Relaxed structures: F-43m GaAs(110) on Pnma Nd2S3(101)

3 cells of GaAs(110) on 1 of Nd2S3(101), with [1-10] along [010]; the film is strained by +2.2% and +1.2% in the plane and −0.8% along its normal. The learned potential PET-MAD placed the film on the substrate, for up to three pairs of terminations. DFT then relaxed up to 6 Å on each side of the interface, with the rest of the substrate held and the rest of the film rigid, and the same atoms of each slab alone.

The interface (36 As, 36 Ga, 32 Nd and 48 S atoms), relaxed in r2SCAN+rVV10:
152
Lattice="4.0437 0 0 0 17.3179 0 0 0 64" pbc="T T F"
Nd 1.009 9.821 6.578
S 3.033 7.912 6.844
S 3.032 11.866 6.794
S 3.034 4.715 7.736
Nd 1.013 2.804 8.402
Nd 1.013 6.623 8.819
Nd 1.01 12.854 8.769
S 1.014 15.518 8.968
S 3.037 1.199 9.325
S 1.012 9.787 9.356
S 3.034 12.823 10.727
S 1.012 4.17 10.859
S 3.035 7.074 10.864
Nd 3.036 15.897 10.876
Nd 3.034 9.918 11.388
Nd 3.035 2.452 12.012
S 1.014 0.459 12.134
S 1.011 14.789 13.001
Nd 1.011 6.345 13.091
S 1.011 11.043 13.095
S 3.033 8.331 13.895
Nd 3.033 13.03 13.898
S 3.033 4.585 13.988
S 3.033 1.567 14.802
Nd 1.011 16.87 14.982
Nd 1.011 9.454 15.577
Nd 1.011 3.438 15.845
S 1.011 12.302 15.956
S 3.033 15.221 16.068
S 1.011 6.503 16.192
S 3.033 9.642 17.542
S 1.011 0.924 17.666
S 3.033 3.843 17.778
Nd 3.033 12.707 17.889
Nd 3.033 6.691 18.157
Nd 3.033 16.593 18.752
S 1.011 14.578 18.933
S 1.011 11.56 19.746
Nd 1.011 3.116 19.836
S 1.011 7.814 19.839
S 3.033 5.102 20.639
Nd 3.033 9.801 20.642
S 3.033 1.356 20.733
S 3.033 15.656 21.546
Nd 1.011 13.641 21.727
Nd 1.011 6.225 22.322
Nd 1.011 0.209 22.59
S 1.011 9.073 22.701
S 3.033 11.992 22.813
S 1.011 3.274 22.937
S 3.033 6.413 24.287
S 1.011 15.013 24.411
S 3.033 0.614 24.523
Nd 3.033 9.478 24.633
Nd 3.033 3.462 24.902
Nd 3.033 13.364 25.497
S 1.011 11.349 25.677
S 1.011 8.331 26.491
S 1.011 4.585 26.584
Nd 1.011 17.204 26.581
S 3.033 1.873 27.384
Nd 3.033 6.572 27.387
S 3.033 15.445 27.478
S 3.033 12.442 28.339
Nd 1.012 10.493 28.488
Nd 1.011 3.034 29.009
S 1.012 5.953 29.456
Nd 1.012 14.387 29.576
S 1.012 0.092 29.672
S 3.034 8.838 29.744
S 3.034 3.095 30.873
S 1.012 11.776 31.158
Nd 3.034 6.468 31.434
S 3.034 14.809 31.434
Nd 3.034 0.171 31.55
Nd 3.034 10.324 32.199
S 1.013 5.052 32.774
S 1.012 8.348 33.089
S 1.013 1.518 33.255
Nd 3.034 3.452 33.692
As 3.037 11.553 35.143
Ga 1.014 7.285 35.264
As 3.036 16.9 35.291
As 3.036 5.936 35.366
Ga 1.014 0.907 35.554
Ga 1.015 12.753 35.753
As 1.015 2.926 37.143
As 1.015 8.775 37.238
Ga 3.037 4.438 37.286
Ga 3.037 10.174 37.257
Ga 3.037 15.824 37.41
As 1.015 14.426 37.464
Ga 1.016 1.508 39.235
Ga 1.016 7.278 39.243
As 3.037 0.06 39.305
As 3.037 5.826 39.306
As 3.037 11.552 39.301
Ga 1.015 12.937 39.383
As 1.015 2.925 41.274
Ga 3.037 4.356 41.275
As 1.015 8.698 41.274
Ga 3.037 10.128 41.275
As 1.015 14.47 41.274
Ga 3.037 15.901 41.275
As 3.037 0.039 43.255
Ga 1.015 1.469 43.255
As 3.037 5.811 43.255
Ga 1.015 7.242 43.255
As 3.037 11.584 43.255
Ga 1.015 13.014 43.255
As 1.015 2.925 45.236
Ga 3.037 4.356 45.236
As 1.015 8.698 45.236
Ga 3.037 10.128 45.236
As 1.015 14.47 45.236
Ga 3.037 15.901 45.236
As 3.037 0.039 47.217
Ga 1.015 1.469 47.217
As 3.037 5.811 47.217
Ga 1.015 7.242 47.217
As 3.037 11.584 47.217
Ga 1.015 13.014 47.217
As 1.015 2.925 49.198
Ga 3.037 4.356 49.198
As 1.015 8.698 49.198
Ga 3.037 10.128 49.198
As 1.015 14.47 49.198
Ga 3.037 15.901 49.198
As 3.037 0.039 51.179
Ga 1.015 1.469 51.179
As 3.037 5.811 51.179
Ga 1.015 7.242 51.179
As 3.037 11.584 51.179
Ga 1.015 13.014 51.179
Ga 3.039 4.344 53.146
Ga 3.039 10.116 53.146
Ga 3.039 15.889 53.146
As 1.017 2.903 53.172
As 1.017 8.675 53.172
As 1.017 14.448 53.172
As 3.041 0.052 55.131
As 3.041 5.825 55.131
As 3.041 11.597 55.131
Ga 1.02 1.48 55.218
Ga 1.02 7.253 55.218
Ga 1.02 13.025 55.218
Ga 3.035 3.951 56.672
Ga 3.035 9.723 56.672
Ga 3.035 15.496 56.672
As 1.014 2.761 57.334
As 1.014 8.534 57.334
As 1.014 14.307 57.334

The strained slab of F-43m GaAs(110) alone (36 As and 36 Ga atoms), relaxed in r2SCAN+rVV10:
72
Lattice="4.0437 0 0 0 17.3179 0 0 0 35.84" pbc="T T F"
As 3.032 5.708 6.814
As 3.031 11.481 6.816
As 3.032 17.255 6.816
Ga 1.01 1.13 7.474
Ga 1.01 6.9 7.473
Ga 1.01 12.673 7.474
Ga 3.039 4.429 8.931
Ga 3.038 10.202 8.932
Ga 3.038 15.975 8.932
As 1.016 3 9.017
As 1.015 8.773 9.015
As 1.015 14.546 9.016
As 3.039 0.079 10.975
Ga 1.018 1.519 11
As 3.039 5.851 10.975
Ga 1.018 7.292 10.999
As 3.038 11.624 10.975
Ga 1.017 13.065 11
As 1.018 2.986 12.967
Ga 3.039 4.416 12.967
As 1.018 8.758 12.967
Ga 3.039 10.189 12.967
As 1.018 14.531 12.967
Ga 3.039 15.962 12.967
As 3.039 0.1 14.948
Ga 1.017 1.53 14.948
As 3.039 5.872 14.948
Ga 1.017 7.303 14.948
As 3.039 11.645 14.948
Ga 1.017 13.075 14.948
As 1.018 2.986 16.929
Ga 3.039 4.416 16.929
As 1.018 8.758 16.929
Ga 3.039 10.189 16.929
As 1.018 14.531 16.929
Ga 3.039 15.962 16.929
As 3.039 0.1 18.91
Ga 1.017 1.53 18.91
As 3.039 5.872 18.91
Ga 1.017 7.303 18.91
As 3.039 11.645 18.91
Ga 1.017 13.075 18.91
As 1.018 2.986 20.891
Ga 3.039 4.416 20.891
As 1.018 8.758 20.891
Ga 3.039 10.189 20.891
As 1.018 14.531 20.891
Ga 3.039 15.962 20.891
As 3.039 0.1 22.872
Ga 1.017 1.53 22.872
As 3.039 5.872 22.872
Ga 1.017 7.303 22.872
As 3.039 11.645 22.872
Ga 1.017 13.075 22.872
Ga 3.041 4.404 24.839
Ga 3.041 10.177 24.839
Ga 3.041 15.95 24.839
As 1.019 2.963 24.865
As 1.019 8.736 24.865
As 1.019 14.508 24.865
As 3.043 0.113 26.823
As 3.043 5.886 26.823
As 3.043 11.658 26.823
Ga 1.023 1.541 26.91
Ga 1.023 7.314 26.91
Ga 1.023 13.086 26.91
Ga 3.037 4.011 28.365
Ga 3.037 9.784 28.365
Ga 3.037 15.557 28.365
As 1.016 2.822 29.026
As 1.016 8.595 29.026
As 1.016 14.367 29.026
